Relaxed crystal structures

HfTi2O6 (Pbcn), relaxed in r2SCAN:
{"group": "Pbcn", "cell": {"a": 14.213, "b": 5.329, "c": 4.981}, "sites": [["Hf", "4c", 0, 0.2306, 0.25], ["Ti", "8d", 0.1685, 0.3152, 0.8131], ["O", "8d", 0.0867, 0.4264, 0.5229], ["O", "8d", 0.4197, 0.413, 0.4337], ["O", "8d", 0.761, 0.3739, 0.3548]]}

Ti2SnO6 (Pbcn), no spin, relaxed in r2SCAN:
{"group": "Pbcn", "cell": {"a": 13.824, "b": 5.587, "c": 5.007}, "sites": [["Sn", "4c", 0, 0.177, 0.25], ["Ti", "8d", 0.1694, 0.3337, 0.7569], ["O", "8d", 0.0938, 0.3964, 0.4389], ["O", "8d", 0.4202, 0.384, 0.4107], ["O", "8d", 0.7573, 0.3764, 0.4088]]}

K4HfO4 (P-1), relaxed in r2SCAN:
{"group": "P-1", "cell": {"a": 6.534, "b": 6.528, "c": 9.774, "alpha": 71.92, "beta": 80.25, "gamma": 67.09}, "sites": [["K", "2i", 0.2245, 0.4582, 0.114], ["K", "2i", 0.2391, 0.2603, 0.523], ["K", "2i", 0.2656, 0.9059, 0.329], ["K", "2i", 0.2724, 0.0145, 0.941], ["Hf", "2i", 0.2791, 0.6548, 0.7449], ["O", "2i", 0.0371, 0.7924, 0.8746], ["O", "2i", 0.145, 0.6565, 0.5799], ["O", "2i", 0.4584, 0.3443, 0.8557], ["O", "2i", 0.466, 0.8439, 0.6933]]}
